Relaxed structures from a DFT study of these cases:
- tricarbonyl(cycloheptatriene)molybdenum adsorbed on a full inhibitor layer of trimethoxy(propyl)silane (bound by Si(nPr)(OMe)3 → SiC5H13O2* + CH2O* + ½ H2; 2.0 per nm²) on bare Mo(110)
- the reaction Mo(cht)(CO)3 → Mo(cht)(CO)3* (between the inhibitors; Mo(cht)(CO)3 = tricarbonyl(cycloheptatriene)molybdenum) at a full inhibitor layer of trimethoxy(propyl)silane (bound by Si(nPr)(OMe)3 → SiC5H13O2* + CH2O* + ½ H2; 2.0 per nm²) on bare Mo(110)
- the reaction [CH2O]* + Mo(cht)(CO)3 → [CH2O]Mo(cht)(CO)2* + CO (Mo(cht)(CO)3 = tricarbonyl(cycloheptatriene)molybdenum) at a full inhibitor layer of trimethoxy(propyl)silane (bound by Si(nPr)(OMe)3 → SiC5H13O2* + CH2O* + ½ H2; 2.0 per nm²) on bare Mo(110)
- tricarbonyl(cycloheptatriene)molybdenum adsorbed on a full inhibitor layer of trimethoxy(propyl)silane (bound by Si(nPr)(OMe)3 → SiC5H13O2* + CH2O* + ½ H2; 2.0 per nm²), less one molecule per cell, on bare Mo(110)
- the reaction Mo(cht)(CO)3 → Mo(cht)(CO)2* + CO* (Mo(cht)(CO)3 = tricarbonyl(cycloheptatriene)molybdenum) at a full inhibitor layer of trimethoxy(propyl)silane (bound by Si(nPr)(OMe)3 → SiC5H13O2* + CH2O* + ½ H2; 2.0 per nm²), less one molecule per cell, on bare Mo(110)

They can include metastable forms and reference structures, such as a clean host or a free molecule. Learned potentials proposed many of the starting structures, and made any amorphous part.

A slab (C28H53Mo89O12Si3), relaxed in r2SCAN+rVV10 with the first 44 atoms held:
185
Lattice="12.9631 0 0 -6.1003 11.8623 0 0 0 30" pbc="T T F"
Mo 6.482 0 6
Mo 9.15 0.539 6
Mo 11.819 1.078 6
Mo 1.525 1.618 6
Mo 4.194 2.157 6
Mo 6.863 2.696 6
Mo 9.532 3.235 6
Mo -0.762 3.774 6
Mo 1.906 4.314 6
Mo 4.575 4.853 6
Mo 7.244 5.392 6
Mo -3.05 5.931 6
Mo -0.381 6.47 6
Mo 2.288 7.01 6
Mo 4.957 7.549 6
Mo 7.625 8.088 6
Mo -2.669 8.627 6
Mo 0 9.166 6
Mo 2.669 9.706 6
Mo 5.338 10.245 6
Mo -4.957 10.784 6
Mo -2.288 11.323 6
Mo 0 0 8.223
Mo 2.669 0.539 8.223
Mo 5.338 1.078 8.223
Mo 8.007 1.618 8.223
Mo 10.676 2.157 8.223
Mo 0.381 2.696 8.223
Mo 3.05 3.235 8.223
Mo 5.719 3.774 8.223
Mo 8.388 4.314 8.223
Mo -1.906 4.853 8.223
Mo 0.763 5.392 8.223
Mo 3.431 5.931 8.223
Mo 6.1 6.47 8.223
Mo 8.769 7.01 8.223
Mo -1.525 7.549 8.223
Mo 1.144 8.088 8.223
Mo 3.813 8.627 8.223
Mo 6.482 9.166 8.223
Mo -3.813 9.706 8.223
Mo -1.144 10.245 8.223
Mo 1.525 10.784 8.223
Mo 4.194 11.323 8.223
Mo 1.476 1.662 10.403
Mo 1.912 4.332 10.448
Mo 4.572 4.847 10.443
Mo 7.224 5.389 10.406
Mo -0.386 6.487 10.408
Mo 2.314 7.002 10.447
Mo 4.99 7.543 10.434
Mo 0.039 9.139 10.446
Mo 2.683 9.723 10.449
Mo -4.966 10.805 10.441
Mo -2.289 11.327 10.445
Mo 9.155 0.542 10.478
Mo 11.792 1.067 10.464
Mo 4.178 2.146 10.472
Mo 6.851 2.662 10.485
Mo 9.517 3.205 10.479
Mo -0.782 3.771 10.459
Mo 9.894 5.934 10.464
Mo 7.656 8.109 10.471
Mo -2.641 8.639 10.493
Mo 5.345 10.236 10.469
Mo 0.366 11.844 10.499
Mo 12.953 0.012 12.534
Mo 0.723 5.46 12.548
Mo 6.137 6.452 12.518
Mo 2.447 0.704 12.599
Mo 0.399 2.766 12.609
Mo 2.994 3.341 12.602
Mo 5.752 3.801 12.615
Mo 8.451 4.285 12.631
Mo -1.867 4.859 12.592
Mo 8.729 6.882 12.642
Mo 1.159 8.072 12.612
Mo 3.892 8.563 12.564
Mo 1.662 10.726 12.621
Mo 5.197 1.128 12.735
Mo 7.954 1.546 12.721
Mo 10.67 2.104 12.671
Mo 3.493 5.96 12.658
Mo -1.587 7.557 12.651
Mo 6.618 9.159 12.708
Mo -3.695 9.831 12.662
Mo -0.919 10.118 12.741
Mo 4.268 11.25 12.756
C -2.314 11.32 13.59
C 1.627 4.268 14.344
O 3.002 4.587 14.298
O -3.014 7.269 14.34
C -2.766 8.612 14.336
O 3.749 0.521 14.361
H -3.728 9.236 14.527
C 1.184 9.55 14.503
H 1.048 5.228 14.565
H 1.134 8.425 14.68
O -0.079 10.15 14.734
O 6.178 3.944 14.76
Si 9.733 3.889 14.837
O -1.84 4.894 14.818
Si 6.064 2.235 14.85
O 10.62 2.378 14.912
Si 4.678 9.037 14.876
O 6.403 9.016 14.927
O 7.724 1.801 14.981
H 1.427 3.605 15.192
H -2.146 8.932 15.19
H 1.94 9.915 15.214
O 4.399 10.692 15.216
H -0.556 1.439 15.308
H -0.482 3.204 15.287
H -0.771 6.534 15.408
H 4.832 5.327 15.478
H 6.557 5.818 15.46
H 9.006 0.333 15.588
C -1.079 2.349 15.594
H 2.559 6.969 15.611
C 5.855 5 15.661
H 7.893 7.864 15.778
C 8.085 0.783 15.933
C -1.241 5.651 15.853
H 7.303 0.023 15.986
C 7.29 8.747 16.013
H 6.157 11.369 16.108
H 3.18 1.875 16.227
H 7.942 9.61 16.167
H 3.785 3.511 16.308
C 5.092 11.257 16.332
H -0.474 5.057 16.363
C 4.238 8.047 16.445
C 5.303 1.962 16.536
H 7.98 3.752 16.524
C 8.982 4.182 16.545
H 4.989 7.249 16.468
H 10.761 0.366 16.557
H 8.829 5.27 16.609
H -1.99 5.966 16.576
C 2.857 7.401 16.576
H 11.736 2.379 16.676
H 5.966 4.669 16.696
Mo -0.679 9.691 16.698
H 5.311 0.892 16.761
C 3.89 2.518 16.752
H 2.116 8.173 16.817
H 8.203 1.234 16.92
H 6.723 8.565 16.927
C -2.227 10.72 17.034
H -2.499 7.789 17.133
H 4.977 10.618 17.211
H 6 2.417 17.258
H 4.434 8.645 17.344
O -3.212 11.308 17.265
H 3.502 5.504 17.403
H -0.226 7.216 17.533
C 2.819 6.32 17.648
H 9.834 2.598 17.744
C 9.69 3.682 17.809
H 1.819 5.889 17.752
H 10.689 4.119 17.898
C -1.998 8.351 17.927
C 0.168 10.8 17.972
C 3.535 2.578 18.233
C -0.647 7.988 18.183
H 2.512 2.934 18.384
H 3.113 6.718 18.623
H -3.908 9.02 18.609
H 3.62 1.591 18.692
O 0.689 11.512 18.743
H 4.205 3.256 18.77
H 7.902 3.53 19.024
C -2.95 8.727 19.045
C 8.886 4.004 19.063
H 8.734 5.083 19.159
H 0.957 7.508 19.517
C 0.046 8.096 19.453
H -3.142 7.813 19.631
H 9.389 3.655 19.966
C -2.488 9.812 19.973
H -3.176 10.635 20.134
C -0.251 8.863 20.531
C -1.334 9.807 20.657
H 0.458 8.84 21.352
H -1.173 10.609 21.372

A slab (C27H53Mo89O11Si3), relaxed in r2SCAN+rVV10 with the first 44 atoms held:
183
Lattice="12.9631 0 0 -6.1003 11.8623 0 0 0 30" pbc="T T F"
Mo 6.482 0 6
Mo 9.15 0.539 6
Mo 11.819 1.078 6
Mo 1.525 1.618 6
Mo 4.194 2.157 6
Mo 6.863 2.696 6
Mo 9.532 3.235 6
Mo -0.762 3.774 6
Mo 1.906 4.314 6
Mo 4.575 4.853 6
Mo 7.244 5.392 6
Mo -3.05 5.931 6
Mo -0.381 6.47 6
Mo 2.288 7.01 6
Mo 4.957 7.549 6
Mo 7.625 8.088 6
Mo -2.669 8.627 6
Mo 0 9.166 6
Mo 2.669 9.706 6
Mo 5.338 10.245 6
Mo -4.957 10.784 6
Mo -2.288 11.323 6
Mo 0 0 8.223
Mo 2.669 0.539 8.223
Mo 5.338 1.078 8.223
Mo 8.007 1.618 8.223
Mo 10.676 2.157 8.223
Mo 0.381 2.696 8.223
Mo 3.05 3.235 8.223
Mo 5.719 3.774 8.223
Mo 8.388 4.314 8.223
Mo -1.906 4.853 8.223
Mo 0.763 5.392 8.223
Mo 3.431 5.931 8.223
Mo 6.1 6.47 8.223
Mo 8.769 7.01 8.223
Mo -1.525 7.549 8.223
Mo 1.144 8.088 8.223
Mo 3.813 8.627 8.223
Mo 6.482 9.166 8.223
Mo -3.813 9.706 8.223
Mo -1.144 10.245 8.223
Mo 1.525 10.784 8.223
Mo 4.194 11.323 8.223
Mo 4.198 2.163 10.436
Mo 7.226 5.402 10.415
Mo -0.376 6.488 10.397
Mo 4.974 7.551 10.44
Mo -4.995 10.792 10.43
Mo -2.29 11.327 10.447
Mo 6.494 0.001 10.481
Mo 9.151 0.53 10.504
Mo 11.803 1.061 10.484
Mo 1.522 1.62 10.452
Mo 6.877 2.685 10.47
Mo 9.535 3.208 10.476
Mo -0.758 3.756 10.463
Mo 1.916 4.317 10.454
Mo 4.569 4.852 10.451
Mo 9.906 5.934 10.461
Mo 2.294 7.007 10.45
Mo 7.641 8.098 10.456
Mo -2.655 8.631 10.451
Mo 0.014 9.191 10.481
Mo 2.663 9.721 10.453
Mo 5.321 10.24 10.473
Mo 0.023 0.007 12.54
Mo 0.729 5.429 12.549
Mo 6.138 6.465 12.521
Mo -3.821 9.773 12.541
Mo 2.663 0.567 12.605
Mo 5.235 1.142 12.581
Mo 0.464 2.712 12.636
Mo 3.034 3.23 12.622
Mo 5.778 3.813 12.626
Mo 8.46 4.319 12.61
Mo -1.841 4.887 12.597
Mo 3.484 5.945 12.644
Mo -1.506 7.584 12.608
Mo 1.11 8.098 12.618
Mo 3.847 8.584 12.569
Mo 7.981 1.597 12.749
Mo 10.663 2.12 12.672
Mo 8.799 6.942 12.655
Mo 6.531 9.139 12.707
Mo -1.198 10.196 12.737
Mo 1.507 10.785 12.7
Mo 4.216 11.275 12.746
C 1.621 4.223 14.325
O 3.003 4.539 14.254
O -2.829 7.575 14.261
C -2.652 8.981 14.301
H 1.062 5.199 14.548
H -3.701 9.459 14.461
C 1.153 9.48 14.533
O 0.151 10.498 14.52
H 0.722 8.454 14.749
O 5.979 3.837 14.76
Si 9.697 3.925 14.813
O -1.895 4.954 14.814
Si 5.876 2.112 14.851
O 10.611 2.425 14.893
Si 4.647 9.083 14.884
O 6.376 9.079 14.908
O 7.549 1.699 14.953
H 1.434 3.594 15.201
H -0.588 1.472 15.338
H -0.492 3.235 15.285
H -2.264 9.289 15.291
H 1.927 9.722 15.268
O 4.35 10.722 15.263
H 4.765 5.331 15.466
H 6.525 5.67 15.467
H -0.809 6.555 15.45
C -1.104 2.394 15.599
H 2.512 7.056 15.567
C 5.753 4.915 15.658
H 7.911 7.917 15.656
H 9.181 0.889 15.842
C -1.258 5.653 15.868
C 8.113 0.91 16.009
C 7.294 8.769 15.958
H 1.605 11.764 15.981
H 7.931 9.638 16.144
H 6.145 11.383 16.09
H 3.061 1.76 16.172
H 3.615 3.417 16.222
H -0.476 5.036 16.325
H 7.912 3.729 16.444
H 4.981 7.229 16.385
C 4.242 8.037 16.422
C 5.094 11.253 16.362
C 8.91 4.166 16.511
C 2.848 7.418 16.549
Mo -0.629 9.859 16.492
H 10.774 0.351 16.649
C 5.164 1.939 16.573
H 8.742 5.25 16.596
H -1.984 5.93 16.629
C 3.726 2.444 16.71
H 11.692 2.445 16.678
H 5.822 4.577 16.695
H 5.237 0.903 16.903
H -2.38 7.86 16.875
H 2.137 8.192 16.858
H 6.752 8.524 16.872
H 7.876 1.358 16.974
C -2.181 10.809 16.99
H 5.828 2.51 17.24
H 3.439 5.445 17.237
H -0.091 7.357 17.244
H 5.031 10.585 17.224
H 4.468 8.592 17.341
O -3.189 11.333 17.281
C 2.801 6.273 17.553
H 9.77 2.571 17.692
H 1.788 5.877 17.666
C -1.898 8.415 17.683
C 9.581 3.644 17.787
C 0.253 10.84 17.835
H 10.557 4.117 17.935
C -0.534 8.093 17.917
C 3.294 2.553 18.167
H 2.255 2.885 18.251
H -3.831 8.966 18.409
H 3.143 6.596 18.54
H 3.385 1.592 18.673
H 3.916 3.277 18.703
O 0.779 11.472 18.671
C -2.858 8.692 18.824
H 7.754 3.365 18.919
C 8.71 3.887 19.015
H 8.499 4.952 19.138
H 1.088 7.61 19.229
C 0.155 8.164 19.194
H -3.006 7.738 19.356
C -2.446 9.739 19.817
H 9.191 3.531 19.927
H -3.173 10.515 20.031
C -0.167 8.861 20.309
C -1.287 9.751 20.492
H 0.546 8.823 21.127
H -1.157 10.516 21.252

A slab (C22H38Mo89O9Si2), relaxed in r2SCAN+rVV10 with the first 44 atoms held:
160
Lattice="12.9631 0 0 -6.1003 11.8623 0 0 0 27.5" pbc="T T F"
Mo 6.482 0 6
Mo 9.15 0.539 6
Mo 11.819 1.078 6
Mo 1.525 1.618 6
Mo 4.194 2.157 6
Mo 6.863 2.696 6
Mo 9.532 3.235 6
Mo -0.762 3.774 6
Mo 1.906 4.314 6
Mo 4.575 4.853 6
Mo 7.244 5.392 6
Mo -3.05 5.931 6
Mo -0.381 6.47 6
Mo 2.288 7.01 6
Mo 4.957 7.549 6
Mo 7.625 8.088 6
Mo -2.669 8.627 6
Mo 0 9.166 6
Mo 2.669 9.706 6
Mo 5.338 10.245 6
Mo -4.957 10.784 6
Mo -2.288 11.323 6
Mo 0 0 8.223
Mo 2.669 0.539 8.223
Mo 5.338 1.078 8.223
Mo 8.007 1.618 8.223
Mo 10.676 2.157 8.223
Mo 0.381 2.696 8.223
Mo 3.05 3.235 8.223
Mo 5.719 3.774 8.223
Mo 8.388 4.314 8.223
Mo -1.906 4.853 8.223
Mo 0.763 5.392 8.223
Mo 3.431 5.931 8.223
Mo 6.1 6.47 8.223
Mo 8.769 7.01 8.223
Mo -1.525 7.549 8.223
Mo 1.144 8.088 8.223
Mo 3.813 8.627 8.223
Mo 6.482 9.166 8.223
Mo -3.813 9.706 8.223
Mo -1.144 10.245 8.223
Mo 1.525 10.784 8.223
Mo 4.194 11.323 8.223
Mo 6.5 0 10.44
Mo 9.123 0.551 10.444
Mo 11.795 1.122 10.414
Mo 4.171 2.144 10.438
Mo 9.501 3.262 10.44
Mo -3.035 5.934 10.446
Mo -0.387 6.47 10.432
Mo 7.606 8.097 10.395
Mo -2.644 8.605 10.444
Mo 2.683 9.729 10.425
Mo -4.922 10.749 10.414
Mo 1.528 1.609 10.468
Mo 6.855 2.694 10.457
Mo -0.756 3.773 10.475
Mo 1.902 4.304 10.492
Mo 4.566 4.844 10.528
Mo 7.227 5.397 10.463
Mo 2.321 7.003 10.479
Mo 4.959 7.566 10.498
Mo 0.014 9.162 10.466
Mo 5.335 10.274 10.478
Mo -2.294 11.301 10.467
Mo 0.031 0.028 12.51
Mo 5.324 1.062 12.537
Mo 8.373 4.337 12.548
Mo 1.139 8.057 12.548
Mo 10.661 2.164 12.592
Mo -1.95 4.912 12.638
Mo 0.711 5.385 12.587
Mo 8.726 7.035 12.582
Mo -3.814 9.673 12.621
Mo -1.057 10.205 12.621
Mo 2.731 0.511 12.723
Mo 8.012 1.65 12.685
Mo 2.989 3.087 12.655
Mo 5.719 3.764 12.654
Mo 6.14 6.522 12.667
Mo -1.508 7.609 12.663
Mo 3.878 8.664 12.705
Mo 6.541 9.17 12.725
Mo 1.574 10.782 12.683
Mo 4.173 11.414 12.659
Mo 0.364 2.763 12.758
Mo 3.456 5.804 12.772
C 11.71 0.807 14.022
C 4.526 7.411 14.03
C -5.263 10.596 14.021
O 2.846 4.355 14.296
O 11.805 2.109 14.384
C 1.433 4.156 14.395
C 1.245 9.378 14.412
O 0.335 10.431 14.373
O -3.978 10.857 14.383
H 0.744 8.361 14.54
O 4.962 6.375 14.603
H 0.981 5.171 14.653
Si 6.104 1.802 14.804
Si -3.124 6.584 14.766
O 7.839 1.855 14.933
O -2.312 5.065 14.867
Mo 5.828 10.812 14.899
O 5.709 3.453 14.955
O -1.711 7.544 15.031
H 1.978 9.477 15.211
H 1.205 3.536 15.269
H 8.15 3.892 15.27
H 9.55 2.826 15.516
H -2.428 9.453 15.509
C 8.474 2.912 15.652
H -0.906 3.821 15.686
H 3.596 0.412 15.787
C -1.756 8.682 15.901
C -1.431 4.732 15.954
H 7.755 6.448 15.97
H -0.755 9.097 15.981
H -0.728 5.549 16.128
H 9.887 0.919 16.222
C 5.439 4.149 16.177
H 4.415 4.515 16.154
H 2.971 10.631 16.154
H 6.123 4.994 16.266
C 8.74 6.811 16.288
H -0.103 11.786 16.293
H 0.965 0.525 16.447
C 5.593 0.937 16.394
H 8.618 7.901 16.35
H 4.196 8.599 16.433
C 10.582 0.159 16.55
C 4.001 10.728 16.478
C 4.743 9.524 16.558
C -6.035 11.802 16.615
C 4.088 0.867 16.654
H 3.67 1.878 16.738
H 8.216 2.842 16.715
H 6.52 8.385 16.719
H -4.812 10.054 16.675
C 6.147 9.402 16.758
C 7.13 10.411 16.78
H -2.021 4.557 16.855
H -2.095 8.37 16.892
H 11.928 1.709 17.043
H 5.58 3.473 17.022
C 11.839 0.637 17.226
H 6.113 1.39 17.25
H 9.047 5.152 17.633
C 9.074 6.247 17.671
H -1.977 10.902 17.814
C 3.753 0.064 17.906
H -2.868 6.513 17.964
H 2.676 0.018 18.083
H 11.789 0.494 18.314
H 7.072 6.457 18.477
C 8.098 6.734 18.736
H 4.222 0.502 18.792
H 8.13 7.823 18.823
H 8.323 6.31 19.717

A slab (C22H38Mo89O9Si2), relaxed in r2SCAN+rVV10 with the first 44 atoms held:
160
Lattice="12.9631 0 0 -6.1003 11.8623 0 0 0 27.5" pbc="T T F"
Mo 6.482 0 6
Mo 9.15 0.539 6
Mo 11.819 1.078 6
Mo 1.525 1.618 6
Mo 4.194 2.157 6
Mo 6.863 2.696 6
Mo 9.532 3.235 6
Mo -0.762 3.774 6
Mo 1.906 4.314 6
Mo 4.575 4.853 6
Mo 7.244 5.392 6
Mo -3.05 5.931 6
Mo -0.381 6.47 6
Mo 2.288 7.01 6
Mo 4.957 7.549 6
Mo 7.625 8.088 6
Mo -2.669 8.627 6
Mo 0 9.166 6
Mo 2.669 9.706 6
Mo 5.338 10.245 6
Mo -4.957 10.784 6
Mo -2.288 11.323 6
Mo 0 0 8.223
Mo 2.669 0.539 8.223
Mo 5.338 1.078 8.223
Mo 8.007 1.618 8.223
Mo 10.676 2.157 8.223
Mo 0.381 2.696 8.223
Mo 3.05 3.235 8.223
Mo 5.719 3.774 8.223
Mo 8.388 4.314 8.223
Mo -1.906 4.853 8.223
Mo 0.763 5.392 8.223
Mo 3.431 5.931 8.223
Mo 6.1 6.47 8.223
Mo 8.769 7.01 8.223
Mo -1.525 7.549 8.223
Mo 1.144 8.088 8.223
Mo 3.813 8.627 8.223
Mo 6.482 9.166 8.223
Mo -3.813 9.706 8.223
Mo -1.144 10.245 8.223
Mo 1.525 10.784 8.223
Mo 4.194 11.323 8.223
Mo 4.192 2.167 10.423
Mo 7.21 5.398 10.437
Mo 9.899 5.925 10.45
Mo -0.395 6.483 10.407
Mo -2.666 8.638 10.448
Mo -2.304 11.316 10.446
Mo 0.411 11.858 10.44
Mo 9.159 0.547 10.501
Mo 11.825 1.079 10.455
Mo 1.524 1.619 10.454
Mo 6.88 2.701 10.472
Mo 9.541 3.221 10.492
Mo -0.761 3.758 10.466
Mo 1.911 4.318 10.458
Mo 4.563 4.844 10.467
Mo 2.298 7.011 10.466
Mo 4.949 7.559 10.481
Mo 7.642 8.097 10.451
Mo 0.009 9.187 10.462
Mo 2.685 9.696 10.465
Mo 5.328 10.24 10.465
Mo -4.963 10.779 10.465
Mo 5.286 1.096 12.489
Mo 6.139 6.415 12.529
Mo -1.539 7.588 12.536
Mo 0.043 0.02 12.56
Mo 2.673 0.537 12.632
Mo 0.427 2.721 12.637
Mo 3.041 3.213 12.604
Mo 8.422 4.309 12.633
Mo 0.717 5.426 12.554
Mo 8.765 7.024 12.598
Mo 1.105 8.085 12.583
Mo -3.805 9.697 12.596
Mo 4.226 11.344 12.599
Mo 10.699 2.171 12.696
Mo 5.768 3.791 12.685
Mo -1.883 4.939 12.652
Mo 3.463 5.922 12.673
Mo 3.913 8.556 12.706
Mo 6.495 9.187 12.652
Mo -1.166 10.21 12.653
Mo 1.515 10.802 12.657
Mo 7.983 1.609 12.756
C 1.483 4.157 14.313
O 2.882 4.461 14.265
O 0.202 10.524 14.333
C 1.152 9.512 14.431
H 0.946 5.128 14.582
H 0.696 8.489 14.613
C 5.111 9.061 14.618
H 6.232 8.882 14.674
Si 5.862 1.776 14.809
O 5.68 3.471 14.845
H 4.979 6.909 14.83
H 4.028 10.961 14.751
H 3.069 0.092 14.944
O 10.453 2.506 14.889
Si 9.636 4.056 14.861
O -1.832 4.964 14.877
O 7.568 1.591 15.01
C 4.445 7.832 15.078
H 1.26 3.494 15.159
H 1.872 9.705 15.223
H 5.741 10.99 15.221
C 4.832 10.391 15.313
H -2.091 6.963 15.418
H 12.005 1.328 15.531
H -0.444 6.312 15.544
H 6.03 5.283 15.721
C -1.5 6.081 15.699
H 9.201 0.651 15.796
C 2.712 0.399 15.946
H 1.662 0.687 15.863
C 11.417 2.171 15.896
C 8.148 0.769 16.028
H 3.363 2.446 15.951
C 5.51 4.354 15.951
H 2.956 6.6 15.964
C 3.367 7.604 16.001
H -0.882 3.019 16.081
H 4.448 4.55 16.1
H 1.564 11.654 16.054
C 5.083 1.194 16.42
H 5.244 0.118 16.538
C 3.579 1.52 16.498
C 9.042 4.266 16.639
H 9.114 6.456 16.586
H -3.328 11.356 16.556
H -1.675 5.837 16.748
H 10.906 1.899 16.823
H 8.257 3.529 16.836
C 4.433 10.384 16.759
H 5.938 3.917 16.851
H 7.538 5.806 16.852
C 2.778 8.48 16.933
H 8.041 1.254 17.002
C 8.585 5.656 17.108
H 5.621 1.681 17.243
H 9.898 3.951 17.254
C 3.322 9.737 17.327
H 4.769 11.258 17.308
O 8.027 9.049 17.421
H 3.297 1.71 17.538
H 1.936 8.103 17.501
C 6.926 8.705 17.532
Mo 5.017 8.22 17.579
C 5.36 6.403 18.247
H 2.895 10.169 18.227
C 8.765 5.823 18.612
O 5.519 5.381 18.776
H 9.823 5.763 18.886
H 8.382 6.783 18.957
H 8.235 5.038 19.154
C 4.972 8.575 19.479
O 4.922 8.762 20.622

A slab (C22H38Mo89O9Si2), relaxed in r2SCAN+rVV10 with the first 44 atoms held:
160
Lattice="12.9631 0 0 -6.1003 11.8623 0 0 0 27.5" pbc="T T F"
Mo 6.482 0 6
Mo 9.15 0.539 6
Mo 11.819 1.078 6
Mo 1.525 1.618 6
Mo 4.194 2.157 6
Mo 6.863 2.696 6
Mo 9.532 3.235 6
Mo -0.762 3.774 6
Mo 1.906 4.314 6
Mo 4.575 4.853 6
Mo 7.244 5.392 6
Mo -3.05 5.931 6
Mo -0.381 6.47 6
Mo 2.288 7.01 6
Mo 4.957 7.549 6
Mo 7.625 8.088 6
Mo -2.669 8.627 6
Mo 0 9.166 6
Mo 2.669 9.706 6
Mo 5.338 10.245 6
Mo -4.957 10.784 6
Mo -2.288 11.323 6
Mo 0 0 8.223
Mo 2.669 0.539 8.223
Mo 5.338 1.078 8.223
Mo 8.007 1.618 8.223
Mo 10.676 2.157 8.223
Mo 0.381 2.696 8.223
Mo 3.05 3.235 8.223
Mo 5.719 3.774 8.223
Mo 8.388 4.314 8.223
Mo -1.906 4.853 8.223
Mo 0.763 5.392 8.223
Mo 3.431 5.931 8.223
Mo 6.1 6.47 8.223
Mo 8.769 7.01 8.223
Mo -1.525 7.549 8.223
Mo 1.144 8.088 8.223
Mo 3.813 8.627 8.223
Mo 6.482 9.166 8.223
Mo -3.813 9.706 8.223
Mo -1.144 10.245 8.223
Mo 1.525 10.784 8.223
Mo 4.194 11.323 8.223
Mo 1.514 1.615 10.448
Mo 4.19 2.171 10.408
Mo 1.895 4.322 10.445
Mo 7.203 5.379 10.427
Mo -0.402 6.505 10.433
Mo 2.325 7.008 10.442
Mo 0.004 9.18 10.446
Mo -2.312 11.324 10.426
Mo 9.153 0.563 10.467
Mo 11.818 1.066 10.492
Mo 6.87 2.697 10.474
Mo 9.541 3.218 10.492
Mo -0.769 3.765 10.462
Mo 4.57 4.838 10.468
Mo 9.904 5.936 10.471
Mo 4.947 7.544 10.463
Mo 7.641 8.083 10.463
Mo -2.665 8.644 10.462
Mo 2.67 9.717 10.469
Mo 5.322 10.236 10.487
Mo -4.974 10.781 10.47
Mo 0.418 11.843 10.452
Mo 5.283 1.112 12.48
Mo 0.028 0.044 12.612
Mo 2.679 0.564 12.594
Mo 0.407 2.728 12.638
Mo 3.031 3.212 12.581
Mo 8.378 4.293 12.614
Mo 0.702 5.416 12.555
Mo 3.428 5.875 12.649
Mo 6.034 6.384 12.578
Mo 8.812 6.99 12.554
Mo -1.497 7.656 12.624
Mo 1.169 8.038 12.58
Mo 6.615 9.031 12.629
Mo -3.777 9.783 12.635
Mo 1.507 10.83 12.608
Mo 10.675 2.19 12.69
Mo 5.766 3.788 12.744
Mo -1.878 4.948 12.653
Mo 3.795 8.596 12.706
Mo -1.169 10.275 12.651
Mo 4.267 11.241 12.657
Mo 7.999 1.57 12.751
O 2.817 4.451 14.245
C 1.415 4.167 14.321
C -0.081 8.836 14.336
O 0.158 10.24 14.275
H 0.894 5.131 14.626
C 5.74 7.945 14.644
H 0.92 8.322 14.581
C 7.464 9.863 14.558
C 5.171 11.121 14.711
Si 5.834 1.742 14.802
Si 9.565 4.018 14.828
H 5.708 6.851 14.797
C 7.065 8.49 14.837
H -4.426 10.001 14.821
H 0.299 0.096 14.908
O 10.45 2.512 14.929
O -1.935 4.971 14.889
C 4.444 8.588 14.87
C 4.208 10.015 14.853
O 7.524 1.496 15.034
O 5.677 3.44 14.963
H 7.853 7.753 15.005
H 1.202 3.48 15.149
C 6.633 11 15.142
H 10.849 0.14 15.186
H 3.193 0.377 15.219
H -0.708 8.598 15.199
H 3.651 7.956 15.267
H 3.251 10.291 15.277
H -2.327 6.935 15.449
H -0.677 1.802 15.536
H -0.646 6.369 15.628
C -1.694 6.083 15.736
H 4.99 5.18 15.814
H 9.143 0.684 15.984
C 11.435 2.333 15.962
H 1.589 11.507 15.974
C 8.06 0.668 16.073
H 3.017 1.886 16.091
C 5.116 4.135 16.086
C 3.447 0.881 16.17
C 4.971 0.956 16.283
H -1.18 3.298 16.332
H 4.137 3.729 16.339
H 6.723 11.013 16.259
H 7.303 5.688 16.362
H -0.733 11.799 16.363
C 8.839 4.184 16.561
H 8.106 3.375 16.655
H 11.008 1.758 16.788
H -1.894 5.815 16.776
H 8.849 6.349 16.818
H 5.79 4.057 16.939
Mo 5.709 9.058 16.889
C 8.182 5.499 16.988
H 7.777 1.062 17.051
H 1.715 0.107 17.244
H 5.253 1.475 17.209
C 2.805 0.123 17.325
H 9.64 3.936 17.273
H -2.949 10.95 17.357
C 5.018 7.516 17.774
C 7.209 9.019 18.103
C 4.751 10.141 18.166
H 3.055 0.581 18.285
O 4.578 6.568 18.29
C 7.792 5.469 18.461
H 7.105 4.644 18.671
H 7.31 6.393 18.774
O 8.137 8.975 18.803
O 4.152 10.829 18.887
H 8.677 5.323 19.085
